Relaxed surfaces of Ti8IrPt7Ge8 (Pm)

Miller indices refer to the conventional cell with roughly a = 6.4 Å, b = 7.8 Å, c = 7.5 Å, beta = 90.0°. A slab's termination, or an adsorbate's site, needn't be the most stable one. Unless it was free, the lattice is the bulk crystal's, which may come from another functional.

A (110) slab (24 Ge, 3 Ir, 21 Pt and 24 Ti atoms), relaxed in r2SCAN with the first 24 atoms held:
72
Lattice="7.5158 0 0 -0.0242 10.049 0 0 0 28.2596" pbc="T T F"
Ge 0.915 4.001 12.311
Ge 2.819 9.049 12.281
Ti 1.384 1.369 12.441
Ti 2.39 6.413 12.492
Pt 3.279 3.593 12.806
Pt 0.467 8.618 12.806
Pt 4.254 0.896 13.034
Pt 7.013 5.923 13.034
Ti 6.15 3.124 13.375
Ti 5.103 8.155 13.367
Ge 6.616 0.5 13.518
Ge 4.65 5.532 13.535
Ge 2.851 1.957 14.792
Ge 0.913 6.984 14.789
Ti 1.384 4.377 14.919
Ti 2.39 9.347 14.91
Pt 0.497 1.557 15.277
Ir 3.259 6.579 15.281
Pt 4.254 3.886 15.496
Pt 7.013 8.909 15.494
Ti 6.123 6.117 15.841
Ti 5.125 1.083 15.853
Ge 6.616 3.486 15.978
Ge 4.65 8.493 15.974
Ge 2.86 3.108 7.293
Ge 0.887 8.086 7.316
Ti 1.423 5.552 7.735
Ti 2.402 0.554 7.828
Pt 0.519 2.676 8.011
Pt 3.227 7.68 8.011
Ge 6.554 4.634 8.086
Ge 4.737 9.636 8.141
Pt 4.172 4.993 8.236
Pt 7.12 10.013 8.192
Ti 5.143 2.219 8.445
Ti 6.118 7.231 8.459
Ge 0.874 1.043 9.969
Ti 2.339 3.383 9.991
Ge 2.82 6.059 9.977
Ti 1.388 8.434 10.009
Ir 3.282 0.503 10.178
Pt 0.397 5.527 10.226
Pt 6.936 2.954 10.627
Pt 4.289 7.992 10.604
Ti 6.054 0.092 10.835
Ti 5.149 5.1 10.851
Ge 4.587 2.454 11.029
Ge 6.629 7.504 11.042
Ge 2.888 5.036 17.216
Ge 0.865 10.041 17.262
Ti 1.427 7.403 17.426
Ti 2.391 2.418 17.621
Pt 0.554 4.539 17.675
Pt 3.209 9.546 17.683
Pt 7.146 1.966 18.124
Pt 4.182 6.957 18.082
Ge 4.736 1.396 18.335
Ti 5.17 4.072 18.272
Ge 6.607 6.448 18.34
Ti 6.109 9.093 18.301
Ti 2.316 5.222 19.823
Ti 1.415 0.253 19.878
Ir 3.301 2.44 19.994
Pt 0.401 7.519 20.091
Ge 2.792 7.856 20.184
Ge 0.946 2.832 20.349
Pt 6.973 4.794 20.263
Pt 4.245 9.847 20.298
Ti 6.047 1.939 20.585
Ti 5.172 6.928 20.563
Ge 4.602 4.343 20.943
Ge 6.589 9.425 20.994

A (122) slab (40 Ge, 5 Ir, 35 Pt and 40 Ti atoms), relaxed in r2SCAN with the first 40 atoms held:
120
Lattice="10.8004 0 0 5.1965 13.8581 0 0 0 25.9901" pbc="T T F"
Ti 5.653 1.359 10.87
Ti 13.665 8.283 10.882
Ge 3.251 2.748 11.133
Ge 4.578 6.274 11.128
Ge 12.575 13.187 11.123
Pt 6.952 5.519 11.169
Ge 11.244 9.729 11.161
Pt 14.957 12.445 11.175
Pt 7.67 2.989 12.333
Pt 4.871 9.913 12.327
Ge 8.568 12.651 12.328
Ge 10.031 2.224 12.384
Ge 11.4 5.711 12.355
Ge 7.236 9.151 12.39
Ti 0.969 0.198 12.617
Ti 8.949 7.119 12.635
Ti 4.915 4.051 12.781
Ti 12.968 10.96 12.829
Ir 2.945 6.209 12.928
Pt 10.93 13.121 12.937
Pt 3.664 1.257 13.071
Pt 11.659 8.188 13.068
Ti 1.662 3.41 13.19
Ti 9.662 10.364 13.198
Ti 8.451 0.309 13.37
Ti 5.636 7.243 13.358
Ge 6.031 1.755 13.649
Ge 7.362 5.214 13.612
Ge 14.035 8.633 13.622
Ge 4.561 12.158 13.616
Pt 9.744 4.472 13.663
Pt 6.935 11.403 13.657
Pt 10.458 1.939 14.815
Ge 3.355 4.677 14.816
Pt 7.653 8.874 14.822
Ge 11.383 11.595 14.843
Ge 2.022 1.177 14.879
Ge 10.014 8.109 14.873
Ti 11.752 6.082 15.106
Ti 8.932 13.004 15.123
Ge 8.697 1.264 7.342
Ge 4.686 4.286 7.274
Ge 5.893 8.165 7.333
Ge 12.71 11.206 7.29
Pt 2.32 4.933 7.696
Pt 10.308 11.886 7.677
Ge 8.481 10.374 7.834
Ti 6.328 2.358 7.856
Ti 3.507 9.226 7.898
Pt 11.079 1.061 7.998
Ti 10.039 6.169 8.008
Ge 11.23 3.544 8.106
Pt 8.782 3.732 8.096
Ir 8.225 7.97 8.079
Pt 6.059 10.61 8.126
Ti 7.414 13.042 8.116
Ge 4.648 0.419 8.311
Ge 12.548 7.303 8.307
Ti 6.837 5.579 8.364
Ti 14.881 12.454 8.358
Ti 2.988 2.403 8.483
Ti 10.992 9.365 8.47
Pt 4.303 6.658 8.58
Pt 12.363 13.56 8.553
Pt 4.879 4.068 9.835
Pt 12.88 10.994 9.848
Ge 7.279 3.292 9.97
Ge 4.484 10.221 9.964
Ge 5.882 13.718 10.048
Ge 8.691 6.793 10.086
Ti 9.018 1.223 10.166
Ti 6.242 8.145 10.173
Ti 10.114 12.067 10.241
Ir 3.147 0.249 10.342
Ti 2.169 5.077 10.279
Pt 11.128 7.215 10.396
Pt 8.849 9.43 10.409
Pt 11.657 2.445 10.464
Ti 9.801 4.428 10.648
Ti 6.973 11.334 10.665
Ti 7.62 3.044 15.416
Ti 4.702 10 15.364
Pt 5.743 5.007 15.547
Ir 13.749 11.999 15.534
Pt 6.276 0.236 15.601
Pt 3.47 7.138 15.598
Ti 4.475 2.387 15.739
Ti 8.373 6.234 15.806
Ti 12.501 9.313 15.758
Ti 5.572 13.159 15.813
Ge 8.725 0.665 15.941
Ge 5.904 7.637 15.94
Ge 10.145 4.17 16.011
Ge 7.311 11.077 16.026
Pt 1.74 3.383 16.15
Pt 9.733 10.318 16.152
Pt 2.3 0.799 17.427
Pt 10.273 7.716 17.434
Ti 3.621 5.013 17.518
Ti 11.627 11.957 17.508
Ti 7.773 8.841 17.647
Ge 4.841 0.14 17.675
Ti 10.506 1.982 17.661
Ge 12.829 7.055 17.685
Ir 8.625 3.744 17.841
Ge 14.166 10.83 17.782
Ti 4.451 8.334 17.931
Pt 5.83 10.702 17.918
Ti 7.304 1.43 17.953
Ge 6.175 3.964 17.993
Pt 6.327 6.42 17.975
Pt 14.359 13.325 17.976
Ti 11.109 5.116 18.107
Ti 8.312 12.067 18.101
Pt 4.312 2.514 18.308
Pt 12.288 9.434 18.313
Ge 8.71 6.164 18.62
Ge 5.919 13.157 18.643
Ge 1.922 3.158 18.714
Ge 9.925 10.116 18.717

A (12-2) slab (40 Ge, 5 Ir, 35 Pt and 40 Ti atoms), relaxed in r2SCAN with the first 40 atoms held:
120
Lattice="10.8004 0 0 -5.2638 13.8851 0 0 0 25.9738" pbc="T T F"
Ti -2.218 10.585 10.843
Ti 5.868 3.663 10.892
Ge 3.422 2.257 11.145
Ge 7.532 5.753 11.106
Ge -0.494 12.639 11.123
Pt -0.893 6.46 11.173
Ge 6.189 9.185 11.153
Pt 1.872 13.401 11.17
Ir 7.838 2.053 12.335
Ge 3.531 6.274 12.336
Pt -0.18 9.001 12.317
Ge -4.494 13.219 12.342
Ge -0.617 2.812 12.378
Ge 2.182 9.765 12.405
Ti 1.105 4.849 12.642
Ti 3.875 11.815 12.63
Ti 5.148 1.023 12.777
Ti -2.898 7.961 12.765
Pt 5.895 5.788 12.926
Pt -2.133 12.723 12.925
Pt 3.831 3.795 13.067
Pt 6.593 10.735 13.061
Ti 1.834 1.629 13.193
Ti 4.584 8.578 13.21
Ti 8.599 4.698 13.326
Ti 0.621 11.661 13.375
Ge 6.205 3.298 13.637
Ge -0.478 6.753 13.607
Ge -1.825 10.255 13.629
Ge 2.285 13.751 13.589
Pt 9.925 0.573 13.656
Pt 1.889 7.514 13.653
Ge 3.548 0.388 14.819
Pt -0.163 3.114 14.801
Ge 6.323 7.333 14.825
Ir 2.591 10.051 14.819
Ge 2.199 3.879 14.888
Ge 4.937 10.81 14.862
Ti 3.891 5.928 15.114
Ti -4.142 12.848 15.126
Ge 4.856 0.727 7.266
Ge 7.626 7.67 7.285
Ge 0.794 10.74 7.325
Ge 8.817 3.815 7.359
Pt 5.226 7.018 7.673
Ir 2.485 0.143 7.769
Ti 6.452 2.711 7.895
Ti -1.591 9.659 7.887
Ge 0.575 1.536 8.007
Pt 0.395 3.996 8.025
Pt 3.152 10.937 8.02
Pt 8.934 1.356 8.101
Ti 2.307 5.929 8.076
Pt 0.927 8.31 8.097
Ge 3.387 8.46 8.148
Ti 5.072 12.869 8.074
Ge 4.724 4.627 8.318
Ge -3.315 11.617 8.289
Ti -1.031 6.458 8.371
Ti 1.754 13.38 8.358
Ti 3.105 2.544 8.471
Ti 6.011 9.496 8.5
Pt -0.772 12.258 8.544
Pt 7.255 5.335 8.58
Pt 5.049 0.958 9.835
Ir -2.985 7.921 9.835
Ge 7.439 1.747 9.992
Ge -0.605 8.671 9.966
Ge 3.611 12.146 10.047
Ge 0.847 5.203 10.054
Ti 9.175 3.837 10.19
Ti 5.087 6.906 10.234
Ti 1.13 10.752 10.185
Ti -2.963 13.845 10.156
Pt 3.293 4.73 10.399
Pt 6.053 11.683 10.392
Pt 1.013 2.602 10.457
Pt 3.803 9.572 10.475
Ti 1.965 7.551 10.622
Ti 9.943 0.622 10.668
Ti 7.776 2.03 15.334
Ti -0.259 8.978 15.355
Pt 5.926 0.01 15.521
Pt -2.104 6.945 15.515
Pt 6.456 4.837 15.577
Pt -1.587 11.786 15.595
Ti 4.643 2.688 15.733
Ti 0.569 5.761 15.81
Ti -3.36 9.621 15.754
Ti 3.294 12.678 15.773
Ge 8.904 4.374 15.928
Ge 0.862 11.293 15.938
Ge 10.305 0.903 16.018
Ge 2.261 7.889 16.004
Pt 1.921 1.652 16.139
Pt 4.68 8.598 16.132
Ir 2.458 4.245 17.402
Pt 5.254 11.204 17.409
Ti 3.822 0.028 17.504
Ti 6.549 6.954 17.509
Ti 0.003 3.172 17.608
Ge 4.983 4.901 17.639
Ti 2.712 10.08 17.594
Ge -3.024 11.873 17.692
Ge -1.69 8.067 17.843
Ge 6.367 1.115 17.861
Pt 8.813 1.299 17.896
Ti 7.448 3.662 17.917
Pt 0.762 8.172 17.909
Ti -0.61 10.577 17.908
Pt -1.489 5.596 17.969
Ti 3.239 6.793 18.041
Pt 1.287 12.515 17.963
Ti -4.761 13.816 18.091
Pt 4.487 2.53 18.292
Pt -3.568 9.472 18.295
Ge 0.894 5.713 18.63
Ge 3.67 12.719 18.609
Ge 2.113 1.926 18.691
Ge 4.847 8.803 18.685

A (110) slab (24 Ge, 3 Ir, 21 Pt and 24 Ti atoms), relaxed in r2SCAN with the first 24 atoms held:
72
Lattice="7.5158 0 0 -0.0242 10.049 0 0 0 28.2405" pbc="T T F"
Ge 2.851 1.957 12.285
Ge 0.913 6.984 12.281
Ti 1.384 4.377 12.411
Ti 2.39 9.347 12.402
Pt 0.497 1.557 12.769
Ir 3.259 6.579 12.773
Pt 4.254 3.886 12.989
Pt 7.013 8.909 12.986
Ti 5.125 1.083 13.345
Ti 6.123 6.117 13.334
Ge 6.616 3.486 13.47
Ge 4.65 8.493 13.467
Ge 2.844 4.987 14.705
Ge 0.915 9.988 14.735
Ti 2.414 2.35 14.916
Ti 1.384 7.356 14.865
Pt 0.491 4.555 15.23
Pt 3.279 9.58 15.23
Pt 7.038 1.861 15.458
Pt 4.254 6.883 15.458
Ti 5.128 4.093 15.791
Ti 6.15 9.111 15.799
Ge 6.616 6.487 15.942
Ge 4.674 1.469 15.959
Ge 0.876 1.1 7.209
Ge 2.852 6.12 7.288
Ti 2.315 3.539 7.686
Ti 1.421 8.626 7.688
Ge 4.706 2.641 7.988
Pt 0.511 5.705 8.001
Ge 6.545 7.673 8.014
Ir 3.153 0.726 8.057
Pt 7.089 2.976 8.185
Pt 4.164 8.059 8.16
Ti 6.072 0.237 8.41
Ti 5.124 5.259 8.432
Ti 1.464 1.354 9.911
Ge 0.932 4.043 9.914
Ge 2.822 9.067 9.912
Ti 2.354 6.416 9.994
Pt 3.374 3.509 10.171
Pt 0.387 8.532 10.168
Pt 4.322 0.924 10.578
Pt 6.947 5.953 10.582
Ti 6.1 3.084 10.785
Ti 5.16 8.103 10.775
Ge 6.668 0.454 11.003
Ge 4.603 5.49 11.024
Ge 0.889 2.98 17.203
Ge 2.902 7.99 17.217
Ti 1.498 0.392 17.435
Ti 2.354 5.339 17.396
Pt 0.562 7.518 17.647
Ir 3.207 2.467 17.682
Pt 7.098 4.937 18.034
Pt 4.21 9.956 18.03
Ti 6.122 2.057 18.244
Ge 4.664 4.402 18.294
Ti 5.172 7.076 18.259
Ge 6.639 9.448 18.3
Ti 1.48 3.212 19.751
Ti 2.379 8.26 19.8
Pt 0.451 0.474 20.06
Ge 2.846 0.829 20.12
Pt 3.392 5.514 20.057
Ge 0.996 5.848 20.128
Pt 4.327 2.791 20.244
Pt 7.011 7.807 20.245
Ti 6.121 4.936 20.518
Ti 5.209 9.966 20.524
Ge 6.67 2.397 20.954
Ge 4.672 7.431 20.968

A (111) slab (24 Ge, 3 Ir, 21 Pt and 24 Ti atoms), relaxed in r2SCAN with the first 28 atoms held:
72
Lattice="9.8461 0 0 4.1276 9.1622 0 0 0 27.1436" pbc="T T F"
Ti 3.751 1.99 11.391
Ge 5.239 4.234 11.536
Ge 8.712 6.585 11.479
Ti 10.224 8.781 11.591
Ti 8.94 3.838 12.166
Ir 7.212 8.413 12.175
Pt 10.923 6.013 12.359
Ge 8.14 1.319 12.537
Ge 1.724 3.609 12.53
Pt 12.887 8.081 12.704
Ti 0.931 1.079 12.893
Pt 6.749 5.666 12.898
Ge 4.585 0.671 13.521
Ti 3.751 5.337 13.496
Ge 5.271 7.543 13.559
Ti 6.078 2.892 13.67
Pt 3.107 2.532 14.242
Ti 8.92 7.13 14.216
Pt 6.795 0.126 14.418
Ge 8.14 4.595 14.597
Ge 11.558 6.886 14.604
Pt 8.758 2.197 14.776
Ti 10.777 4.378 14.968
Pt 6.749 8.953 14.965
Ti 13.597 8.556 15.52
Ge 4.585 3.989 15.607
Ge 1.111 1.638 15.665
Ti 6.096 6.185 15.719
Ge 12.773 8.718 7.338
Ti 10.331 1.823 7.957
Ge 2.375 3.933 8.07
Ir 7.659 1.529 8.232
Ge 5.921 6.13 8.273
Ti 3.364 6.321 8.25
Pt 5.234 8.504 8.336
Pt 3.065 1.57 8.731
Pt 10.773 8.007 8.786
Ti 4.979 3.732 8.913
Ge 5.387 0.973 9.139
Ge 8.64 3.54 9.075
Ti 7.912 8 9.437
Ti 10.347 5.468 9.545
Pt 7.235 5.187 10.112
Ti 8.876 0.587 10.154
Pt 10.788 2.744 10.303
Ge 1.697 0.338 10.486
Ge 12.274 7.134 10.508
Pt 3.014 4.668 10.576
Pt 6.717 2.379 10.787
Ti 5.077 6.937 10.835
Ti 4.792 1.277 16.309
Ir 3.093 5.812 16.366
Ge 7.426 1.06 16.624
Pt 6.827 3.536 16.561
Ge 8.151 7.887 16.663
Pt 8.87 5.481 16.81
Ti 10.793 7.643 16.942
Pt 2.623 2.989 17.041
Ti 9.338 2.764 17.596
Ti 1.933 0.259 17.753
Ge 11.076 4.759 17.902
Ge 4.477 7.266 17.873
Ti 4.868 4.492 18.203
Pt 8.954 0.244 18.352
Pt 6.776 6.643 18.398
Pt 8.76 8.851 18.823
Ti 6.492 1.868 18.89
Ge 3.946 2.074 18.879
Pt 12.122 6.657 18.956
Ge 7.472 4.279 19.071
Ti 9.341 6.354 19.17
Ge 11.081 8.653 19.787

A (11-1) slab (24 Ge, 3 Ir, 21 Pt and 24 Ti atoms), relaxed in r2SCAN with the first 28 atoms held:
72
Lattice="9.883 0 0 -4.149 9.1525 0 0 0 27.1145" pbc="T T F"
Ti -2.971 7.916 11.383
Ge -0.318 0.948 11.529
Ge 6.064 3.28 11.468
Ti 4.559 5.48 11.6
Ti 5.838 0.553 12.16
Pt -2.31 5.122 12.172
Pt 3.858 2.722 12.356
Ge 3.186 0.339 12.502
Ge 2.505 7.197 12.552
Pt 1.892 4.794 12.695
Pt 8.046 2.378 12.892
Ti -0.102 6.988 12.917
Ti 1.178 2.034 13.431
Ge 6.064 6.559 13.522
Ge -0.326 4.242 13.576
Ti 4.539 8.758 13.673
Ti 5.853 3.829 14.237
Pt -2.319 8.409 14.229
Pt 3.858 6.004 14.412
Ge 6.654 1.295 14.589
Ge 3.229 3.605 14.594
Ir 1.885 8.069 14.773
Ti 4.047 1.058 14.935
Pt -1.837 5.672 14.955
Ti 1.178 5.336 15.5
Ge 0.33 0.701 15.585
Ge -0.318 7.521 15.647
Ti -1.175 2.901 15.718
Ge 2.031 5.419 7.358
Ge 2.593 0.642 8.021
Ti 0.297 7.728 7.973
Ge -0.999 2.859 8.246
Ti 1.567 3.029 8.23
Pt 3.06 7.41 8.218
Pt -0.281 5.226 8.331
Pt -2.264 7.417 8.717
Pt 4.028 4.693 8.805
Ti 0.069 0.507 8.95
Ge 6.153 0.232 9.125
Ge 5.308 6.821 9.214
Ti 6.892 4.666 9.387
Ti 4.401 2.146 9.517
Pt 7.573 1.924 10.094
Ti 1.719 6.405 10.199
Pt -0.177 8.605 10.316
Ir 1.895 1.36 10.528
Ge 2.496 3.812 10.507
Ge -0.911 6.201 10.488
Ti -0.132 3.629 10.821
Pt 3.919 8.257 10.778
Pt 1.815 2.55 16.337
Ti 5.854 7.142 16.297
Pt 7.978 0.245 16.52
Ge 6.652 4.568 16.628
Ge 3.195 6.952 16.586
Pt 5.906 2.172 16.815
Ti 4.033 4.399 16.935
Pt -1.835 8.88 17.022
Ti 1.297 8.617 17.55
Ti -1.216 6.144 17.729
Ge 0.429 4.002 17.911
Ge 3.739 1.42 18.002
Ti 0.054 1.203 18.195
Pt 1.712 6.099 18.339
Pt 8.017 3.38 18.402
Ir 5.996 5.564 18.732
Ge -3.17 7.927 18.845
Pt 2.67 3.38 18.905
Ti 4.161 7.748 18.852
Ge 7.34 1.002 19.004
Ti 5.455 3.162 19.161
Ge 3.735 5.373 19.748

A (12-1) slab (32 Ge, 4 Ir, 28 Pt and 32 Ti atoms), relaxed in r2SCAN with the first 36 atoms held:
96
Lattice="9.883 0 0 1.5851 12.4336 0 0 0 27.0472" pbc="T T F"
Ge 6.654 0.71 11.617
Ge 9.557 3.826 11.637
Ge 2.505 6.953 11.65
Ge 5.417 10.032 11.646
Ti 4.047 0.372 11.865
Ti 9.781 6.636 11.925
Ti 5.853 3.217 12.124
Ti 1.689 9.451 12.11
Ge 3.229 2.888 12.387
Ge 6.064 6.031 12.353
Ge 8.92 9.135 12.362
Ge 1.915 12.253 12.36
Pt 3.858 5.212 13.01
Pt 9.592 11.432 13.013
Ti 8.708 1.851 13.214
Ti 4.539 8.055 13.224
Pt 8.046 4.719 13.412
Pt 3.897 10.93 13.405
Pt 1.839 1.324 13.635
Pt 7.564 7.542 13.634
Ti 1.178 4.221 13.815
Ti 6.912 10.426 13.8
Pt 6.041 0.841 14.02
Ir 1.885 7.04 14.034
Ge 2.505 9.346 14.648
Ge 3.823 0.029 14.668
Ge 6.654 3.156 14.681
Ge 9.565 6.235 14.677
Ti 9.781 9.008 14.896
Ti 4.047 2.838 14.956
Ti 5.838 5.653 15.141
Ti 1.704 11.853 15.155
Ge 0.33 2.233 15.384
Ge 3.186 5.338 15.393
Ge 6.064 8.456 15.391
Ge 8.963 11.524 15.418
Ge 9.617 2.059 6.816
Pt 7.701 3.223 7.688
Pt 8.1 0.35 7.871
Ti 6.933 5.697 8.147
Ti 0.735 0.004 8.286
Pt 7.438 8.513 8.27
Ir 1.616 2.399 8.358
Ge 5.206 7.546 8.44
Ge 8.295 10.845 8.373
Ge 2.587 4.72 8.502
Ti 9.762 4.079 8.93
Ge 3.271 0.484 9.04
Ge 1.956 9.86 9.05
Ti 5.761 10.48 9.087
Ti 5.904 0.895 9.233
Ge 9.088 6.716 9.173
Ge 5.95 3.629 9.305
Ti 1.76 7.163 9.267
Pt 3.795 2.791 9.967
Pt 9.646 9.071 9.959
Ti 4.525 5.681 10.17
Ti 10.196 11.821 10.25
Pt 8.195 2.177 10.338
Pt 3.929 8.558 10.264
Pt 3.42 11.416 10.539
Pt 7.607 5.193 10.612
Ti 1.183 1.747 10.718
Ti 6.915 8.01 10.778
Ir 7.619 10.829 10.91
Pt 1.886 4.641 10.964
Pt 8.021 1.412 16.048
Pt 3.837 7.654 16.096
Ti 8.683 4.269 16.234
Ti 4.566 10.494 16.267
Pt 2.305 0.886 16.442
Pt 8.128 7.043 16.541
Pt 1.634 3.896 16.699
Ti 1.292 6.733 16.773
Pt 7.551 9.924 16.785
Ti 5.385 0.399 16.852
Ir 6.148 3.255 17.053
Pt 1.823 9.456 17.067
Ge 4.035 2.421 17.807
Ti 3.981 5.091 17.774
Ti 9.719 11.37 17.792
Ge 2.403 11.778 17.889
Ge 6.573 5.563 17.96
Ti 5.847 8.064 17.998
Ti 10.01 1.921 18.095
Ge 9.535 8.687 18.068
Ge 7.285 1.391 18.481
Ge 6.274 10.963 18.607
Ge 3.274 7.612 18.661
Pt 8.225 3.731 18.79
Ti 9.074 6.196 18.795
Pt 4.049 9.951 18.754
Ti 2.963 0.386 18.887
Pt 1.744 5.75 19.065
Pt 2.171 2.875 19.287
Ge 10.179 4.062 20.2

A (10-1) slab (24 Ge, 3 Ir, 21 Pt and 24 Ti atoms), relaxed in r2SCAN with the first 24 atoms held:
72
Lattice="7.7563 0 0 0 9.883 0 0 0 28.0549" pbc="T T F"
Ge 1.918 8.963 12.209
Ge 5.838 8.963 12.209
Ti 0 6.929 12.33
Ti 3.878 6.909 12.313
Ti 1.901 1.687 12.628
Ti 5.855 1.687 12.628
Pt 0 3.904 12.987
Pt 3.878 3.895 12.989
Ge 1.944 5.404 13.369
Ge 5.813 5.404 13.369
Ir 0 9.583 13.628
Pt 3.878 9.576 13.606
Pt 1.942 7.61 14.418
Pt 5.815 7.61 14.418
Ge 3.878 1.911 14.645
Ge 0 1.903 14.659
Pt 1.935 3.422 15.055
Pt 5.822 3.422 15.055
Ti 0 5.63 15.403
Ti 3.878 5.615 15.424
Ti 1.93 0.407 15.695
Ti 5.827 0.407 15.695
Ge 3.878 8.239 15.846
Ge 0 8.282 15.807
Ge 1.907 3.149 7.178
Ge 5.849 3.149 7.178
Ti 3.878 1.241 7.711
Ti 0 1.291 7.667
Ti 1.757 5.722 8.043
Ti 5.999 5.722 8.043
Ge 1.876 9.418 8.022
Ge 5.88 9.418 8.022
Pt 0 7.856 8.244
Pt 3.878 8.139 8.34
Pt 3.878 3.828 8.649
Ir 0 3.865 8.701
Pt 1.939 1.786 9.524
Pt 5.818 1.786 9.524
Ge 3.878 6.045 9.719
Ge 0 5.988 9.972
Pt 1.931 7.543 10.254
Pt 5.825 7.543 10.254
Ti 0 9.749 10.471
Ti 3.878 9.73 10.532
Ge 0 2.53 10.93
Ti 1.991 4.509 10.854
Ti 5.765 4.509 10.854
Ge 3.878 2.471 10.968
Ge 1.956 4.828 17.081
Ge 5.801 4.828 17.081
Ti 0 2.826 17.193
Ti 3.878 2.783 17.163
Ti 1.798 7.465 17.539
Ti 5.959 7.465 17.539
Pt 3.878 9.634 17.825
Pt 0 9.656 17.801
Ge 1.95 1.307 18.189
Ge 5.806 1.307 18.189
Ir 0 5.462 18.514
Pt 3.878 5.539 18.543
Pt 1.984 3.49 19.36
Pt 5.772 3.49 19.36
Ge 3.878 7.779 19.631
Pt 1.895 9.193 19.794
Pt 5.861 9.193 19.794
Ti 0 1.38 20.032
Ti 3.878 1.601 20.014
Ti 1.63 6.185 20.209
Ti 6.126 6.185 20.209
Ge 0 4.047 20.822
Ge 3.878 4.326 20.882
Ge 0 8.267 20.903

A (101) slab (24 Ge, 3 Ir, 21 Pt and 24 Ti atoms), relaxed in r2SCAN with the first 24 atoms held:
72
Lattice="7.7563 0 0 0 9.8461 0 0 0 28.1173" pbc="T T F"
Ge 1.944 1.706 12.227
Ge 5.813 1.706 12.227
Ti 0 3.75 12.331
Ti 3.878 3.769 12.349
Ti 1.93 8.916 12.656
Ti 5.827 8.916 12.656
Pt 3.878 6.739 13.024
Ir 0 6.762 13.021
Ge 1.918 5.261 13.405
Ge 5.838 5.261 13.405
Pt 0 1.087 13.646
Pt 3.878 1.088 13.655
Pt 1.935 3.051 14.454
Pt 5.822 3.051 14.454
Ge 0 8.703 14.656
Ge 3.878 8.735 14.705
Pt 1.942 7.224 15.095
Pt 5.815 7.224 15.095
Ti 3.878 5.034 15.448
Ti 0 5.054 15.432
Ti 1.901 0.377 15.776
Ti 5.855 0.377 15.776
Ge 0 2.416 15.89
Ge 3.878 2.403 15.879
Ge 1.938 7.454 7.233
Ge 5.819 7.454 7.233
Ti 0 9.421 7.718
Ti 3.878 9.435 7.732
Ge 1.924 1.336 7.929
Ge 5.833 1.336 7.929
Ti 1.878 4.689 8.024
Ti 5.879 4.689 8.024
Ir 0 2.734 8.321
Pt 3.878 2.708 8.297
Pt 0 6.83 8.725
Pt 3.878 6.832 8.72
Pt 1.933 8.868 9.536
Pt 5.824 8.868 9.536
Ge 0 4.658 9.885
Ge 3.878 4.668 9.858
Pt 1.944 3.119 10.279
Pt 5.813 3.119 10.279
Ti 3.878 0.949 10.498
Ti 0 0.971 10.451
Ti 1.923 6.157 10.904
Ti 5.833 6.157 10.904
Ge 0 8.162 11.002
Ge 3.878 8.159 10.988
Ge 1.911 5.813 17.114
Ge 5.846 5.813 17.114
Ti 0 7.855 17.194
Ti 3.878 7.859 17.226
Ti 1.984 3.153 17.584
Ti 5.772 3.153 17.584
Pt 3.878 1.007 17.849
Ir 0 1.041 17.901
Ge 1.917 9.34 18.234
Ge 5.84 9.34 18.234
Pt 3.878 5.19 18.53
Pt 0 5.141 18.6
Pt 1.896 7.158 19.393
Pt 5.86 7.158 19.393
Ge 0 2.863 19.678
Pt 1.988 1.444 19.871
Pt 5.768 1.444 19.871
Ti 0 9.155 20.067
Ti 3.878 9.241 20.091
Ti 2.173 4.477 20.293
Ti 5.583 4.477 20.293
Ge 3.878 2.464 20.906
Ge 0 6.401 20.933
Ge 3.878 6.593 20.869

A (100) slab (32 Ge, 4 Ir, 28 Pt and 32 Ti atoms), relaxed in r2SCAN with the first 36 atoms held:
96
Lattice="7.7563 0 0 0 15.0316 0 0 0 27.5042" pbc="T T F"
Pt 1.942 3.262 11.708
Pt 5.815 3.262 11.708
Pt 1.942 10.778 11.708
Pt 5.815 10.778 11.708
Ge 1.944 0.9 12.334
Ge 5.813 0.9 12.334
Ge 0 4.672 12.333
Ge 1.944 8.416 12.334
Ge 5.813 8.416 12.334
Ge 0 12.188 12.333
Ge 3.878 4.664 12.391
Ge 3.878 12.18 12.391
Pt 0 7.024 13.012
Pt 3.878 7.019 13.019
Pt 0 14.54 13.012
Pt 3.878 14.535 13.019
Ti 0 2.388 13.739
Ti 0 9.904 13.739
Ti 3.878 2.391 13.765
Ti 3.878 9.906 13.765
Ti 1.901 5.101 14.172
Ti 5.855 5.101 14.172
Ti 1.901 12.617 14.172
Ti 5.855 12.617 14.172
Pt 1.935 0.478 14.901
Pt 5.822 0.478 14.901
Pt 1.935 7.994 14.901
Pt 5.822 7.994 14.901
Ge 1.918 2.841 15.537
Ge 5.838 2.841 15.537
Ge 1.918 10.357 15.537
Ge 5.838 10.357 15.537
Ge 0 6.579 15.581
Ge 3.878 6.577 15.565
Ge 0 14.095 15.581
Ge 3.878 14.092 15.565
Ge 3.878 6.954 7.122
Ge 0 14.548 7.082
Ti 0 1.997 7.775
Ti 3.878 9.46 7.769
Ti 2.161 5.253 8.33
Ti 5.596 5.253 8.33
Ti 1.612 12.783 8.308
Ti 6.144 12.783 8.308
Pt 1.753 0.298 8.771
Pt 6.004 0.298 8.771
Pt 2.122 7.814 8.761
Pt 5.634 7.814 8.761
Ge 1.799 10.261 9.021
Ge 5.958 10.261 9.021
Ge 3.878 14.105 9.035
Ge 2.054 2.736 9.077
Ge 5.702 2.736 9.077
Ge 0 6.616 9.071
Ir 0 4.205 9.686
Pt 3.878 11.704 9.706
Ir 0 11.789 9.823
Pt 3.878 4.277 9.852
Ti 3.878 1.312 10.548
Ti 0 8.88 10.547
Ti 0 1.533 10.599
Ti 3.878 9.022 10.588
Ti 1.882 6.136 10.982
Ti 5.875 6.136 10.982
Ti 1.987 13.645 10.99
Ti 5.77 13.645 10.99
Ir 0 4.214 16.228
Pt 3.878 4.214 16.179
Ir 0 11.741 16.231
Pt 3.878 11.723 16.182
Ti 3.878 1.383 16.896
Ti 0 8.918 16.904
Ti 0 1.508 17.093
Ti 3.878 9.035 17.07
Ti 1.858 5.937 17.383
Ti 5.898 5.937 17.383
Ti 1.925 13.474 17.38
Ti 5.831 13.474 17.38
Pt 1.986 3.201 18.063
Pt 5.77 3.201 18.063
Pt 1.903 10.711 18.071
Pt 5.853 10.711 18.071
Pt 3.878 7.063 18.665
Ge 0 4.511 18.817
Ge 3.878 12.067 18.776
Pt 0 14.594 18.83
Pt 3.878 14.593 18.806
Pt 0 7.052 18.896
Ge 0 12.198 18.941
Ge 3.878 4.688 18.982
Ge 1.845 0.998 19.267
Ge 5.912 0.998 19.267
Ge 2.051 8.489 19.253
Ge 5.705 8.489 19.253
Ti 0 9.797 19.75
Ti 3.878 2.306 19.786
